Relaxed structures from a DFT study of these cases:
- an O vacancy near the interface of amorphous SiO2 on amorphous InGaZnO4
- an O vacancy with added 2 F near the interface of amorphous SiO2 on amorphous InGaZnO4

They can include metastable forms and reference structures, such as a clean host or a free molecule. Learned potentials proposed many of the starting structures, and made any amorphous part.

A periodic cell (F2Ga20In20O149Si35Zn20), relaxed in r2SCAN:
246
Lattice="11 0 0 0 11 0 0 0 26.3236" pbc="T T T"
Si 9.326 10.064 0.109
O 4.746 10.284 0.121
O 7.633 9.964 0.164
O 9.777 0.536 0.432
O 6.742 1.892 0.378
O 1.549 7.476 0.533
Zn 8.863 2.137 0.637
O 4.653 3.754 0.579
Zn 0.481 5.763 0.623
Ga 6.303 0.165 0.716
O 2.17 2.528 0.754
O 2.089 10.45 0.809
In 5.424 5.795 0.931
O 9.578 5.993 1.028
O 6.707 7.436 1.168
O 10.001 9.026 1.189
Ga 0.902 8.72 1.931
Zn 3.008 3.902 2.014
In 8.695 7.532 1.976
In 1.893 1.021 2.205
O 9.088 3.197 2.212
O 1.086 4.755 2.258
O 6.094 10.814 2.478
Zn 4.608 9.423 2.615
O 4.336 5.417 2.685
O 2.653 8.468 2.839
Ga 10.699 3.636 2.926
O 6.056 2.874 3.106
O 10.917 7.489 3.132
O 0.751 10.297 3.126
O 3.52 10.953 3.289
O 0.527 2.07 3.419
Zn 7.92 2.471 3.538
O 3.214 2.571 3.483
Zn 3.669 7.019 3.703
O 8.181 8.508 3.748
Ga 5.599 4.517 3.772
Zn 7.419 10.27 3.848
In 5.057 1.252 3.945
O 7.058 5.63 4.017
Zn 0.777 5.931 3.997
O 5.14 8.256 4.113
O 8.644 0.741 4.199
Ga 2.26 9.867 4.157
O 10.319 4.554 4.545
In 10.702 0.579 4.67
Zn 6.797 7.425 4.821
In 9.96 8.181 4.888
O 2.48 6.141 4.955
Ga 2.617 2.24 5.202
O 6.144 10.931 5.212
O 1.856 0.577 5.416
O 4.824 4.538 5.441
O 7.361 2.963 5.473
In 8.273 4.916 5.618
O 2.816 9.019 5.673
O 10.926 9.762 5.733
Zn 5.013 9.422 5.866
O 4.333 1.916 5.973
O 8.667 6.956 6.044
O 0.293 6.951 6.098
Zn 10.899 3.634 6.247
In 7.96 1.097 6.335
O 10.176 1.819 6.328
O 1.918 3.582 6.324
Ga 3.246 4.973 6.287
Ga 2 7.54 6.46
Ga 5.662 3.336 6.669
O 6.201 8.03 6.718
O 8.36 10.172 6.943
In 2.085 10.475 7.248
O 6.816 4.624 7.414
O 9.581 4.69 7.362
O 3.258 6.462 7.408
Ga 10.093 6.609 7.516
Zn 10.181 9.773 7.563
O 4.266 10.137 7.62
Ga 4.542 0.944 7.746
O 6.226 1.662 7.651
Ga 7.634 8.659 7.785
O 4.08 3.939 7.925
Zn 5.159 6.965 7.93
O 1.648 8.57 8.101
O 2.79 1.297 8.278
Zn 10.486 1.631 8.318
O 9.399 8.155 8.361
O 8.568 2.013 8.518
Ga 2.463 3.089 8.497
Ga 8.054 3.838 8.537
O 0.412 10.947 8.452
O 0.445 6.096 8.777
F 7.234 6.866 8.835
O 0.623 3.196 8.879
O 6.943 9.532 9.338
In 2.276 7.043 9.429
Ga 6.852 1.336 9.482
O 4.415 7.67 9.553
Ga 10.779 4.652 9.678
O 5.038 0.728 9.797
In 4.811 9.637 9.845
O 6.648 3.217 9.861
Zn 4.914 4.245 9.871
O 8.897 4.809 9.938
Zn 0.931 9.746 10.029
O 3.209 3.129 10.297
Ga 7.805 6.213 10.528
O 3.344 5.676 10.61
In 8.43 9.607 10.788
O 2.815 10.17 10.766
O 10.298 10.479 10.803
In 3.08 1.187 10.932
O 6.103 5.69 10.861
O 7.688 0.766 11.066
O 1.319 8.081 11.088
O 0.472 5.029 11.363
O 8.855 7.394 11.424
O 9.702 2.655 11.497
Ga 4.689 6.685 11.493
Zn 2.338 4.329 11.557
In 7.675 2.893 11.683
Ga 10.516 1.019 11.811
O 1.221 1.704 11.955
O 4.707 8.55 12.015
In 0.132 6.943 12.371
O 5.809 2.653 12.593
O 7.467 9.447 12.636
Zn 10.525 3.948 12.686
In 2.638 8.976 12.747
F 7.699 4.635 12.894
O 3.563 1.251 13.01
Zn 7.799 0.334 13.219
O 4.428 5.911 13.177
O 9.809 0.16 13.357
Zn 8.38 7.874 13.368
O 5.862 0.123 13.536
O 2.34 4.269 13.492
O 2.032 6.958 13.485
O 10.225 8.468 13.546
Ga 5.717 9.21 13.489
Si 5.063 1.537 13.557
O 10.115 5.607 13.686
O 1.234 10.189 13.694
In 1.865 2.156 13.973
Si 3.029 5.719 13.955
O 8.09 2.169 14.122
Si 10.689 9.942 14.06
O 10.784 2.736 14.174
O 6.657 7.785 14.359
In 6.464 3.72 14.497
O 4.045 9.253 14.502
O 5.056 2.294 14.965
Si 9.42 2.551 15.021
Si 9.684 5.497 15.245
O 8.97 4.051 15.54
O 8.594 6.665 15.546
O 6.266 5.364 15.559
O 3.274 5.712 15.557
Si 6.946 6.79 15.626
O 10.245 10.036 15.628
O 2.068 2.141 15.951
Si 4.006 9.751 16.067
O 10.993 5.615 16.165
O 9.681 1.553 16.251
O 5.363 10.6 16.291
O 2.705 10.63 16.416
O 7.858 10.758 16.616
Si 9.455 10.994 16.66
Si 3.527 5.15 17.047
O 6.505 7.502 16.999
Si 2.441 1.097 17.091
O 4.415 3.812 17.061
O 4.078 8.532 17.118
Si 6.457 0.215 17.29
O 6.3 1.832 17.396
O 2.052 4.895 17.698
Si 0.538 5.46 17.672
Si 4.941 2.572 17.934
Si 5.14 7.574 17.872
O 3.762 1.474 17.972
O 4.362 6.172 17.996
O 1.255 1.025 18.182
O 9.993 10.718 18.15
O 0.516 6.955 18.305
O 10.545 4.493 18.516
O 6.323 10.631 18.798
Si 10.942 0.697 19.028
O 10.048 2.016 19.327
O 5.651 8.136 19.314
O 5.328 3.11 19.416
O 2.542 8.075 19.648
Si 1.09 7.355 19.75
Si 10.325 3.527 19.795
Si 5.767 9.643 19.939
O 0.362 0.003 20.415
O 4.241 9.966 20.398
O 3.112 4.044 20.456
O 0.096 8.381 20.509
O 1.262 6.006 20.612
O 0.654 3.477 20.705
Si 4.693 3.858 20.68
O 9.103 4.072 20.73
O 5.282 5.357 20.881
Si 3.271 8.786 20.917
Si 1.75 4.563 21.122
Si 0.568 9.705 21.334
O 6.643 9.766 21.286
O 4.034 7.629 21.77
O 2.111 9.491 21.791
O 4.955 2.997 22.021
Si 5.017 6.39 22.097
Si 8.815 3.928 22.315
O 6.476 6.954 22.456
O 7.534 2.988 22.565
O 1.914 4.703 22.718
O 10.739 9.881 22.684
Si 6.676 10.339 22.822
O 6.014 0.814 22.912
O 8.896 8.019 22.855
Si 6.084 2.414 23.013
O 10.159 3.398 23.038
O 8.529 5.38 23.043
Si 7.856 6.857 23.244
O 8.252 10.568 23.157
O 4.38 5.536 23.346
Si 9.393 9.467 23.425
Si 2.924 5.052 23.916
O 6.003 9.342 23.88
O 5.748 2.898 24.523
Si 10.584 3.42 24.609
O 2.383 6.347 24.74
O 0.755 2.332 24.847
O 2.975 3.695 24.812
O 7.597 6.911 24.854
O 9.71 9.4 25.001
O 2.843 9.082 25.098
O 3.023 0.929 25.154
O 10.929 4.912 25.197
O 9.152 3.157 25.363
Si 2.263 2.368 25.459
In 8.727 5.256 25.666
Si 2.758 7.573 25.735
In 6.212 8.432 25.675
Si 3.157 10.473 25.918
Si 5.952 3.212 26.096
O 4.313 7.286 26.23
O 6.889 4.546 26.314

A periodic cell (F2Ga20In20O149Si35Zn20, charge +1, net moment 1 μB), relaxed in HSE06:
246
Lattice="11 0 0 0 11 0 0 0 26.3236" pbc="T T T"
Si 9.306 10.112 0.091
O 4.716 10.338 0.104
O 7.614 9.997 0.182
O 9.74 0.585 0.405
O 6.693 1.936 0.355
O 1.581 7.512 0.527
Zn 8.83 2.187 0.573
O 4.636 3.806 0.552
Zn 0.461 5.839 0.577
Ga 6.268 0.201 0.697
O 2.165 2.507 0.724
O 2.078 10.44 0.817
In 5.418 5.83 0.934
O 9.558 6.073 1.016
O 6.682 7.479 1.139
O 10.011 9.089 1.164
In 8.658 7.636 1.89
Ga 0.97 8.789 1.886
Zn 3.039 3.894 1.956
In 1.923 1.034 2.2
O 9.1 3.261 2.157
O 1.109 4.771 2.175
O 6.085 10.863 2.472
O 4.36 5.453 2.699
Zn 4.636 9.45 2.659
Ga 10.74 3.65 2.832
O 2.75 8.513 2.829
O 0.028 7.539 3.086
O 0.772 10.3 3.146
O 6.053 2.913 3.201
O 0.495 2.063 3.332
O 3.537 10.986 3.327
O 3.189 2.569 3.428
Zn 7.911 2.548 3.455
Zn 3.714 7.057 3.748
O 8.221 8.605 3.667
Ga 5.599 4.574 3.817
Zn 7.459 10.361 3.811
O 7.058 5.691 3.925
Zn 0.89 5.959 3.861
In 5.062 1.27 3.98
Ga 2.283 9.887 4.149
O 8.612 0.893 4.219
O 5.185 8.3 4.211
O 10.41 4.596 4.451
In 10.692 0.656 4.654
Zn 6.891 7.479 4.824
In 10.032 8.215 4.778
O 2.473 6.21 4.966
Ga 2.601 2.251 5.161
O 6.227 10.985 5.243
In 8.489 5.019 5.321
O 1.788 0.61 5.416
O 4.824 4.656 5.494
O 7.378 3.254 5.603
O 2.691 9.074 5.704
O 10.563 9.895 5.741
O 4.303 1.942 5.899
O 8.677 7.013 5.852
Zn 5.1 9.411 5.897
O 0.279 7.081 6.139
O 1.894 3.638 6.168
Zn 10.931 3.702 6.234
In 7.959 1.276 6.3
O 10.146 1.919 6.295
Ga 3.181 4.998 6.3
Ga 1.999 7.577 6.518
Ga 5.705 3.583 6.748
O 6.264 8.005 6.852
O 9.523 4.822 7.246
In 2.091 10.544 7.268
O 3.238 6.478 7.426
Ga 10.086 6.671 7.505
O 4.316 10.188 7.522
O 8.184 10.546 7.451
Ga 4.602 1.005 7.616
O 6.205 1.93 7.567
Zn 10.063 9.893 7.615
O 6.584 4.938 7.774
Ga 7.564 8.845 7.845
O 4.009 3.97 7.963
Zn 5.356 6.671 8.013
O 2.868 1.309 8.236
O 1.694 8.653 8.182
Zn 10.47 1.723 8.28
O 9.267 8.154 8.302
O 0.383 0.027 8.428
O 8.556 2.264 8.451
Ga 8.084 4.083 8.519
Ga 2.529 3.041 8.649
O 0.683 3.265 8.807
O 0.488 6.197 8.781
Ga 6.94 1.563 9.33
In 2.369 7.052 9.44
O 4.452 7.641 9.498
O 5.243 0.683 9.561
O 6.926 9.072 9.568
Ga 10.928 4.72 9.663
In 4.852 9.623 9.697
O 9.07 4.965 9.816
Zn 4.988 4.287 9.941
Zn 1.014 9.741 9.97
O 6.706 3.291 10.051
O 3.262 3.062 10.424
O 6.292 6.024 10.645
O 2.919 10.208 10.613
O 3.499 5.654 10.664
O 7.745 0.679 10.845
O 10.29 10.28 10.776
In 8.507 9.283 10.855
In 3.476 1.133 11.036
Ga 8.027 5.877 11.037
O 1.442 8.069 11.145
O 0.601 4.882 11.386
Ga 4.811 6.841 11.389
O 9.468 2.345 11.453
O 9.064 7.258 11.609
Zn 2.507 4.336 11.716
Ga 10.47 0.837 11.771
O 1.235 1.411 11.925
In 7.342 2.658 12.03
O 4.754 8.688 11.977
O 5.459 1.564 12.137
F 8.249 4.617 12.399
In 0.237 6.873 12.399
Zn 10.445 3.739 12.535
F 5.803 4.048 12.606
In 2.729 9.142 12.721
O 7.543 9.332 12.686
O 3.462 0.413 13.139
O 4.557 6.411 13.239
O 9.843 10.937 13.373
Zn 7.861 0.045 13.626
Si 4.955 0.986 13.565
O 2.918 4.486 13.608
O 2.039 7.131 13.577
Zn 8.485 7.81 13.554
Ga 5.709 8.967 13.581
O 10.358 5.425 13.663
O 10.348 8.301 13.696
O 1.227 10.137 13.91
In 1.598 1.291 13.973
O 8.07 1.986 13.973
O 10.747 2.493 14.009
Si 3.175 6.08 13.999
O 5.958 10.786 13.977
Si 10.675 9.784 14.193
In 4.954 4.044 14.502
O 6.72 7.686 14.46
O 4.027 9.052 14.625
O 4.811 2.074 14.704
Si 9.375 2.422 14.884
Si 9.791 5.339 15.169
O 6.375 5.12 15.368
O 8.641 6.479 15.392
O 9.107 3.91 15.451
O 3.493 5.919 15.615
Si 6.995 6.541 15.596
O 10.136 9.898 15.719
O 1.994 1.822 15.835
O 9.632 1.432 16.13
O 0.018 5.605 16.163
Si 3.995 9.567 16.176
O 5.24 10.541 16.458
O 2.67 10.392 16.593
O 7.763 10.743 16.589
Si 9.363 10.942 16.686
O 4.327 3.799 16.852
O 6.628 7.165 17.039
Si 2.371 0.923 17.096
Si 3.548 5.227 17.092
O 4.218 8.335 17.181
Si 6.391 0.205 17.327
O 6.181 1.818 17.346
O 2.069 4.981 17.667
Si 0.522 5.484 17.67
Si 4.837 2.58 17.847
O 3.643 1.513 17.923
Si 5.308 7.42 17.936
O 4.475 6.04 18.131
O 1.177 0.919 18.173
O 9.864 10.727 18.191
O 0.46 6.966 18.313
O 10.579 4.479 18.504
O 6.38 10.664 18.85
Si 10.862 0.679 19.043
O 10.022 2.033 19.302
O 5.187 3.224 19.283
O 5.846 8.102 19.305
O 2.503 8.021 19.636
Si 10.321 3.531 19.785
Si 1.034 7.353 19.761
Si 5.822 9.614 19.934
O 4.263 9.878 20.286
O 0.272 0.019 20.444
O 3.081 4.128 20.499
O 0.073 8.405 20.513
Si 4.662 3.902 20.638
O 1.162 6.003 20.624
O 0.644 3.461 20.701
O 9.096 4.096 20.695
O 5.307 5.369 20.876
Si 3.259 8.764 20.865
Si 1.692 4.581 21.147
Si 0.561 9.72 21.336
O 6.63 9.776 21.308
O 4.012 7.62 21.738
O 2.126 9.534 21.717
O 4.976 2.978 21.921
Si 4.995 6.391 22.087
Si 8.8 3.975 22.278
O 7.525 3.036 22.537
O 6.426 6.979 22.498
O 1.837 4.728 22.74
O 10.781 9.854 22.719
O 8.861 8.064 22.831
Si 6.702 10.385 22.818
O 6.033 0.852 22.908
Si 6.082 2.451 22.971
O 10.139 3.448 23.009
O 8.515 5.43 22.977
O 8.287 10.621 23.103
Si 7.841 6.89 23.223
O 4.327 5.519 23.302
Si 9.392 9.495 23.407
Si 2.887 5.05 23.908
O 6.049 9.407 23.898
O 5.728 2.952 24.477
Si 10.55 3.477 24.577
O 0.702 2.378 24.842
O 2.945 3.683 24.785
O 2.382 6.343 24.756
O 7.612 6.934 24.837
O 9.66 9.432 24.989
O 2.945 0.917 25.121
O 2.84 9.093 25.082
O 10.885 4.962 25.178
O 9.113 3.224 25.322
Si 2.216 2.366 25.43
In 6.219 8.452 25.648
In 8.708 5.3 25.673
Si 2.776 7.587 25.717
Si 3.132 10.483 25.903
Si 5.924 3.259 26.052
O 4.331 7.302 26.192
O 6.862 4.586 26.295

A periodic cell (F2Ga20In20O149Si35Zn20), relaxed in HSE06:
246
Lattice="11 0 0 0 11 0 0 0 26.3236" pbc="T T T"
O 4.761 10.314 0.036
Si 9.313 10.056 0.09
O 7.622 9.956 0.157
O 9.758 0.531 0.377
O 6.73 1.897 0.378
O 1.556 7.489 0.532
Zn 8.866 2.14 0.605
O 4.651 3.763 0.559
Zn 0.452 5.786 0.627
Ga 6.292 0.165 0.695
O 2.186 2.511 0.741
O 2.138 10.463 0.811
In 5.402 5.798 0.905
O 9.544 6.027 1.013
O 6.681 7.437 1.129
O 9.989 9.038 1.185
In 8.652 7.571 1.922
Ga 0.934 8.708 1.941
Zn 3.013 3.885 2.008
In 1.928 1.012 2.203
O 9.105 3.17 2.203
O 1.081 4.738 2.236
O 6.089 10.793 2.454
O 4.361 5.409 2.679
Zn 4.635 9.406 2.672
O 2.709 8.466 2.841
Ga 10.714 3.609 2.915
O 6.053 2.852 3.124
O 10.977 7.479 3.116
O 0.786 10.273 3.122
O 3.54 10.954 3.316
O 0.526 2.029 3.377
Zn 7.928 2.464 3.53
O 3.207 2.554 3.486
Zn 3.697 7.005 3.723
O 8.198 8.506 3.714
Ga 5.606 4.502 3.776
Zn 7.437 10.275 3.824
In 5.073 1.239 3.958
O 7.058 5.597 4.038
Zn 0.803 5.904 3.987
O 8.655 0.738 4.215
O 5.171 8.233 4.166
Ga 2.284 9.857 4.156
O 10.351 4.525 4.53
In 10.713 0.576 4.657
Zn 6.851 7.404 4.849
In 9.986 8.147 4.835
O 2.498 6.129 4.967
Ga 2.635 2.217 5.211
O 6.168 10.924 5.2
O 1.849 0.564 5.423
O 4.829 4.51 5.447
O 7.38 2.954 5.469
In 8.291 4.887 5.616
O 2.788 9.019 5.684
O 10.813 9.771 5.713
Zn 5.066 9.415 5.885
O 4.346 1.895 5.969
O 8.69 6.921 5.957
O 0.311 6.965 6.085
Zn 10.922 3.627 6.242
In 7.992 1.116 6.344
O 10.202 1.812 6.318
O 1.947 3.57 6.319
Ga 3.261 4.962 6.295
Ga 2.015 7.528 6.473
Ga 5.686 3.333 6.673
O 6.234 8.034 6.773
O 8.292 10.27 7.161
O 9.609 4.702 7.343
In 2.085 10.473 7.253
O 6.845 4.6 7.418
O 3.275 6.45 7.417
Ga 10.097 6.601 7.477
Zn 10.146 9.779 7.56
O 4.275 10.143 7.612
Ga 4.549 0.952 7.745
O 6.227 1.685 7.652
O 4.099 3.922 7.948
Ga 7.62 8.672 7.878
Zn 5.169 6.957 7.961
O 1.679 8.57 8.108
O 2.793 1.291 8.263
Zn 10.499 1.632 8.317
O 9.388 8.122 8.3
O 0.413 10.93 8.449
O 8.584 2.044 8.49
Ga 2.483 3.078 8.503
Ga 8.068 3.85 8.574
O 0.46 6.111 8.755
O 0.647 3.21 8.872
F 7.224 6.803 8.861
In 2.252 7.05 9.441
Ga 6.874 1.381 9.463
O 6.901 9.378 9.475
Ga 10.788 4.671 9.644
O 4.39 7.672 9.584
O 5.039 0.732 9.763
In 4.791 9.649 9.791
O 6.725 3.219 9.93
Zn 4.966 4.155 9.908
O 8.927 4.857 9.916
Zn 0.906 9.744 10.04
O 3.224 3.116 10.312
Ga 7.785 6.188 10.563
O 3.273 5.716 10.678
O 2.843 10.156 10.769
O 10.26 10.457 10.805
O 6.059 5.677 10.874
In 8.361 9.658 10.912
O 7.647 0.72 11.008
In 3.11 1.172 10.955
O 1.304 8.086 11.114
O 0.457 5.022 11.345
Ga 4.66 6.705 11.432
O 9.7 2.604 11.471
Zn 2.299 4.301 11.545
O 8.78 7.396 11.482
Ga 10.513 0.981 11.828
In 7.685 2.724 11.837
O 1.233 1.637 11.955
O 4.689 8.48 12.1
In 0.124 6.921 12.368
O 5.692 2.621 12.465
Zn 10.524 3.904 12.654
In 2.643 8.969 12.742
F 7.558 4.622 12.84
O 7.477 9.466 12.799
O 3.553 1.175 13.028
O 4.428 5.708 13.191
O 9.858 0.076 13.367
O 2.081 6.907 13.447
Zn 8.379 7.827 13.439
O 2.304 4.208 13.497
O 5.859 0.155 13.638
Zn 7.838 0.243 13.57
Si 5.044 1.555 13.562
O 10.252 8.408 13.583
Ga 5.701 9.204 13.555
O 10.12 5.567 13.657
O 1.266 10.12 13.752
In 1.845 2.071 13.983
O 8.162 2.112 13.998
In 5.755 4.219 14.021
Si 2.97 5.645 13.966
O 10.797 2.692 14.138
Si 10.719 9.878 14.095
O 6.601 7.738 14.403
O 4.03 9.247 14.529
O 4.963 2.494 14.845
Si 9.406 2.541 14.967
Si 9.691 5.464 15.22
O 9.045 4.021 15.535
O 3.284 5.656 15.549
O 8.599 6.649 15.48
O 6.312 5.311 15.572
Si 6.956 6.744 15.652
O 10.235 9.991 15.651
O 2.043 2.03 15.954
O 10.987 5.669 16.149
Si 4.002 9.718 16.096
O 9.661 1.523 16.189
O 5.333 10.605 16.301
O 2.69 10.547 16.5
O 7.834 10.761 16.55
Si 9.438 10.988 16.641
Si 2.421 1.032 17.127
O 4.347 3.781 17.09
Si 3.506 5.136 17.07
O 6.57 7.429 17.055
O 4.145 8.481 17.108
Si 6.449 0.206 17.28
O 6.261 1.809 17.398
O 2.02 4.936 17.694
Si 0.505 5.499 17.66
Si 4.914 2.55 17.941
Si 5.185 7.529 17.889
O 3.739 1.445 17.989
O 4.37 6.147 17.995
O 9.934 10.74 18.147
O 1.238 0.968 18.219
O 0.49 6.985 18.307
O 10.518 4.528 18.5
O 6.367 10.585 18.771
Si 10.896 0.696 19.035
O 10.039 2.042 19.295
O 5.672 8.11 19.327
O 5.305 3.094 19.419
O 2.533 8.1 19.622
Si 1.092 7.368 19.742
Si 10.302 3.551 19.77
Si 5.792 9.626 19.925
O 0.261 0.005 20.437
O 4.266 9.963 20.361
O 3.091 3.999 20.481
O 0.104 8.378 20.522
O 1.297 6.014 20.583
O 0.624 3.506 20.685
Si 4.675 3.842 20.683
O 9.079 4.076 20.71
O 5.236 5.354 20.864
Si 3.272 8.809 20.884
Si 1.735 4.566 21.115
Si 0.56 9.71 21.335
O 6.661 9.777 21.268
O 4.017 7.646 21.744
O 2.121 9.547 21.74
O 4.968 2.993 22.021
Si 4.984 6.395 22.072
Si 8.807 3.936 22.296
O 6.448 6.94 22.435
O 7.541 2.985 22.557
O 1.876 4.722 22.71
O 10.768 9.834 22.712
O 8.87 8.016 22.831
Si 6.704 10.344 22.8
O 6.037 0.813 22.909
Si 6.096 2.411 23.009
O 10.151 3.42 23.025
O 8.511 5.386 23.006
O 8.283 10.571 23.122
Si 7.832 6.854 23.216
O 4.338 5.551 23.319
Si 9.394 9.447 23.414
Si 2.893 5.064 23.903
O 6.046 9.337 23.851
O 5.76 2.896 24.517
Si 10.566 3.451 24.595
O 2.364 6.357 24.736
O 2.952 3.707 24.796
O 7.577 6.9 24.824
O 0.732 2.366 24.854
O 9.678 9.365 24.992
O 2.987 0.935 25.116
O 2.832 9.091 25.085
O 10.896 4.941 25.188
O 9.137 3.188 25.347
Si 2.247 2.375 25.445
In 6.203 8.437 25.644
In 8.708 5.273 25.659
Si 2.752 7.586 25.721
Si 3.163 10.489 25.888
Si 5.952 3.216 26.088
O 4.307 7.289 26.2
O 6.879 4.553 26.311
